Relaxed surfaces of SrLaYHfO6 (P21)

Miller indices refer to the conventional cell with roughly a = 5.8 Å, b = 5.9 Å, c = 8.3 Å, beta = 89.8°. A slab's termination, or an adsorbate's site, needn't be the most stable one. Unless it was free, the lattice is the bulk crystal's, which may come from another functional.

A (001) slab (4 Hf, 4 La, 24 O, 4 Sr and 4 Y atoms), relaxed in r2SCAN with the first 18 atoms held:
40
Lattice="5.8139 0 0 0 5.9583 0 0 0 30.713" pbc="T T F"
O 4.998 2.74 12.049
La 4.318 0.281 12.113
La 1.525 3.26 12.099
O 0.845 5.719 12.163
O 2.604 1.681 13.641
O 3.126 4.773 13.663
Y 4.386 2.98 14.231
Hf 1.449 5.952 14.206
O 5.552 1.09 14.499
O 0.417 4.18 14.541
O 2.003 0.212 16.172
Sr 1.42 2.733 16.289
Sr 4.438 5.712 16.275
O 3.855 3.191 16.392
O 5.441 1.201 18.024
O 0.306 4.069 18.066
Y 1.472 0.001 18.333
Hf 4.409 2.972 18.359
O 1.941 0.278 7.867
O 3.958 3.233 8.037
Sr 1.629 2.675 8.083
Sr 4.233 5.678 8.067
O 5.35 1.123 9.723
O 0.396 3.976 9.76
Hf 4.439 2.96 9.982
Y 1.427 5.942 9.959
O 2.669 1.861 10.464
O 3.313 4.719 10.484
O 2.754 1.764 18.934
O 3.229 4.638 18.929
O 4.986 2.792 20.44
La 4.267 0.276 20.518
La 1.588 3.216 20.524
O 0.876 5.78 20.492
O 2.705 1.584 22.008
O 3.082 4.691 21.969
Hf 1.352 0.002 22.382
Y 4.498 3.021 22.561
O 5.569 1.1 22.719
O 0.481 4.182 22.749

A (100) slab (4 Hf, 4 La, 24 O, 4 Sr and 4 Y atoms), relaxed in r2SCAN:
40
Lattice="5.9583 0 0 0 8.3524 0 0 0 26.7063" pbc="T T F"
O 3.744 6.308 8.113
O 3.982 2.008 8.203
O 0.373 0.117 8.353
La 2.774 8.33 8.764
Sr 2.82 4.114 8.851
Y 5.713 6.33 8.939
O 0.21 4.043 9.037
Hf 5.77 1.997 9.067
O 1.684 1.714 10.14
O 1.678 6.757 10.306
O 4.959 1.695 10.824
O 4.753 6.811 10.801
O 3.27 4.298 11.242
Y 3.01 2.163 11.892
Sr 5.802 4.164 11.903
Hf 3.012 6.236 11.874
La 0.342 8.322 11.893
O 2.794 8.305 12.483
O 1.306 5.855 12.999
O 1.198 2.47 13.156
O 4.177 5.903 13.551
O 4.286 2.518 13.707
O 5.773 0.068 14.223
La 3.321 0.051 14.814
Hf 0.033 2.137 14.832
Sr 2.823 4.209 14.803
Y 0.031 6.21 14.814
O 0.291 4.075 15.464
O 1.774 1.562 15.905
O 1.98 6.678 15.882
O 4.658 1.616 16.4
O 4.663 6.659 16.566
Hf 2.791 6.375 17.639
O 3.19 4.33 17.669
Y 2.734 2.043 17.767
La 5.753 0.043 17.942
Sr 5.799 4.259 17.855
O 3.352 8.256 18.353
O 1.003 6.365 18.503
O 0.765 2.065 18.593

A (010) slab (4 Hf, 4 La, 24 O, 4 Sr and 4 Y atoms), relaxed in r2SCAN with the first 16 atoms held:
40
Lattice="5.8139 0 0 -0.0147 8.3524 0 0 0 27.0761" pbc="T T F"
Sr 4.409 4.183 11.851
O 0.816 8.295 11.857
Y 1.442 2.125 12.097
Hf 1.42 6.253 12.09
O 1.973 4.286 12.309
La 4.289 8.346 12.378
O 5.523 5.96 13.187
O 5.412 2.435 13.298
O 2.575 6.817 13.778
O 2.702 1.557 13.891
O 4.983 0.057 14.837
Sr 1.39 4.169 14.83
Hf 4.38 2.1 15.069
Y 4.357 6.227 15.077
O 3.826 4.066 15.288
La 1.51 0.007 15.357
O 2.291 6.49 8.237
O 2.519 1.829 8.289
O 4.94 0.111 8.873
Sr 1.534 4.166 8.895
Y 4.227 6.321 9.123
O 4.041 4.085 9.201
Hf 4.234 2.024 9.261
La 1.431 8.332 9.265
O 0.275 2.416 10.21
O 0.325 5.903 10.381
O 3.337 1.666 10.977
O 3.169 6.755 10.99
O 0.312 2.356 16.175
O 0.434 5.946 16.208
O 3.192 1.543 16.762
O 3.119 6.713 16.961
Sr 4.317 4.173 17.94
Hf 1.291 6.172 17.931
O 1.058 8.285 17.899
Y 1.324 2.183 18.05
La 4.502 0.007 18.242
O 1.928 4.294 18.313
O 5.388 6.212 18.915
O 5.192 2.059 18.959

A (11-2) slab (8 Hf, 8 La, 48 O, 8 Sr and 8 Y atoms), relaxed in r2SCAN with the first 32 atoms held:
80
Lattice="8.3249 0 0 0.1939 11.7983 0 0 0 27.0779" pbc="T T F"
O 5.238 5.031 11.524
Sr 5.239 7.959 11.924
O 5.338 11.701 11.946
Sr 0.999 8.005 11.99
O 1.334 10.464 11.979
Hf 3.258 5.147 12.056
Y 7.405 5.184 12.057
Y 7.512 11.023 12.102
Hf 3.323 11.053 12.095
La 5.52 2.319 12.184
La 1.278 2.367 12.251
O 1.243 5.03 12.706
O 3.513 3.281 13.078
O 7.722 1.149 13.226
O 3.866 9.488 13.312
O 6.976 6.928 13.366
O 2.719 0.453 13.712
O 6.805 3.83 13.79
O 3.659 6.164 13.875
O 7.292 9.866 14.001
O 1.178 7.97 14.47
O 5.405 1.605 14.925
O 1.084 2.842 14.892
Sr 1.179 10.898 14.87
Sr 5.263 10.944 14.936
Y 3.258 2.164 15.048
Hf 7.394 2.194 15.041
Y 3.344 8.123 15.003
Hf 7.523 8.086 15.002
La 1.46 5.258 15.13
La 5.543 5.306 15.197
O 5.508 7.969 15.652
O 3.1 5.992 8.196
O 3.23 0.075 8.286
O 7.193 4.002 8.26
O 7.151 10.025 8.266
O 0.945 1.994 8.656
Sr 1.067 5.02 8.919
Sr 5.269 5.224 8.991
Y 3.072 2.068 9.144
O 5.486 7.675 9.148
Y 3.234 7.857 9.125
O 1.159 8.67 9.149
La 1.376 11.093 9.224
Hf 7.387 2.347 9.25
Hf 7.409 8.33 9.265
La 5.434 11.173 9.3
O 5.319 2.01 9.543
O 7.535 0.359 10.14
O 7.915 6.485 10.282
O 3.694 9.908 10.363
O 2.652 3.86 10.501
O 2.553 0.902 10.898
O 7.656 3.19 11.024
O 7.11 9.19 10.978
O 3.036 6.926 11.1
O 3.582 4.122 16.125
O 7.764 6.25 16.088
O 3.099 9.997 16.121
O 7.912 0.585 16.168
O 6.878 3.519 16.602
O 2.692 6.791 16.789
O 7.891 9.176 16.814
O 3.127 0.953 17.07
O 5.264 5.783 17.84
Hf 3.414 10.817 17.845
O 5.5 10.913 17.807
Sr 5.335 2.018 17.935
O 1.294 4.69 17.913
Hf 3.361 4.961 17.888
Y 7.508 5.217 17.995
La 5.717 8.198 18.015
Y 7.73 11.34 17.993
La 1.312 8.219 18.112
Sr 1.323 2.201 18.251
O 1.483 10.738 18.484
O 3.634 8.963 18.733
O 7.463 1.404 18.931
O 3.598 3.38 18.944
O 7.708 7.2 18.939

A (112) slab (8 Hf, 8 La, 48 O, 8 Sr and 8 Y atoms), relaxed in r2SCAN with the first 32 atoms held:
80
Lattice="8.3249 0 0 -0.2144 11.7834 0 0 0 27.1957" pbc="T T F"
O 5.384 6.776 11.498
Sr 5.229 3.887 11.942
O 5.498 0.159 11.966
O 1.167 1.341 11.962
Sr 0.989 3.821 11.989
Y 3.334 0.809 12.117
Hf 7.512 0.81 12.08
Y 3.237 6.656 12.057
Hf 7.373 6.662 12.087
La 5.5 9.52 12.202
La 1.258 9.453 12.25
O 1.063 6.814 12.735
O 7.699 10.778 13.104
O 3.493 8.63 13.168
O 6.963 5.05 13.291
O 3.856 2.505 13.477
O 6.785 7.92 13.719
O 7.282 1.817 13.857
O 2.691 11.289 13.866
O 3.641 5.539 13.985
O 1.324 3.841 14.447
Sr 5.253 0.886 14.938
Sr 1.169 0.952 14.891
O 1.223 9.007 14.915
O 5.217 10.189 14.912
Hf 3.313 3.727 15.037
Y 7.502 3.72 15.007
Hf 3.237 9.658 15.03
Y 7.384 9.657 15.067
La 5.522 6.517 15.2
La 1.44 6.584 15.152
O 5.328 3.879 15.684
O 2.953 5.542 8.247
O 7.129 7.524 8.241
O 7.344 1.616 8.261
O 3.209 11.62 8.329
O 1.15 9.57 8.605
Sr 1.048 6.859 8.934
Sr 5.082 6.668 9.003
Y 7.34 9.399 9.104
La 1.255 0.816 9.201
O 1.314 3.155 9.188
Y 7.403 3.599 9.152
O 5.277 4.137 9.187
La 5.518 0.683 9.307
Hf 3.225 3.921 9.282
Hf 3.026 9.86 9.264
O 5.122 9.799 9.539
O 3.706 1.98 10.21
O 2.828 8.022 10.297
O 7.553 11.476 10.274
O 7.946 5.419 10.545
O 2.522 10.834 10.883
O 7.039 2.488 10.978
O 3.032 4.728 11.052
O 7.661 8.517 11.102
O 7.747 5.668 16.123
O 3.581 7.817 16.055
O 2.994 2.057 16.186
O 7.812 11.457 16.244
O 2.66 4.998 16.671
O 6.91 8.278 16.846
O 3.045 10.806 16.787
O 7.787 2.621 16.98
O 5.634 0.947 17.84
O 5.435 6.091 17.834
Hf 7.691 0.583 17.924
Hf 7.513 6.545 17.861
O 1.094 7.161 17.91
Sr 5.26 9.833 17.926
Y 3.383 0.974 17.98
Y 3.345 6.905 18.047
La 1.352 3.598 18.111
La 5.656 3.662 18.054
Sr 1.228 9.624 18.138
O 1.241 1.16 18.522
O 3.595 3.024 18.85
O 7.733 4.824 18.894
O 7.386 10.703 18.902
O 3.418 8.744 18.961
